Relaxed crystal structures

MoCrC2 (Pmm2), relaxed in PBEsol:
{"group": "Pmm2", "cell": {"a": 2.798, "b": 2.719, "c": 4.814}, "sites": [["Mo", "1a", 0, 0, 0], ["Cr", "1c", 0.5, 0, 0.5001], ["C", "1b", 0, 0.5, 0.3476], ["C", "1d", 0.5, 0.5, 0.8182]]}

LaPtC2 (Amm2), relaxed in r2SCAN:
{"group": "Amm2", "cell": {"a": 4.018, "b": 4.701, "c": 6.621}, "sites": [["La", "2a", 0, 0, 0], ["Pt", "2b", 0.5, 0, 0.613], ["C", "4e", 0.5, 0.1446, 0.3048]]}

BaNiC2 (P4/mmm), relaxed in PBEsol:
{"group": "P4/mmm", "cell": {"a": 4.121, "c": 4.836}, "sites": [["Ni", "1a", 0, 0, 0], ["Ba", "1d", 0.5, 0.5, 0.5], ["C", "2g", 0, 0, 0.3674]]}

LaYC2 (Pmn21), relaxed in r2SCAN:
{"group": "Pmn2_1", "cell": {"a": 3.666, "b": 6.498, "c": 7.049}, "sites": [["La", "2a", 0, 0.0235, 0.365], ["Y", "2a", 0, 0.4882, 0.6397], ["C", "2a", 0, 0.7768, 0.0917], ["C", "2a", 0, 0.6721, 0.9245]]}

LaYC2 (Pmn21), relaxed in PBEsol:
{"group": "Pmn2_1", "cell": {"a": 3.602, "b": 6.403, "c": 6.969}, "sites": [["La", "2a", 0, 0.0196, 0.365], ["Y", "2a", 0, 0.4926, 0.6271], ["C", "2a", 0, 0.7754, 0.0875], ["C", "2a", 0, 0.6731, 0.9155]]}
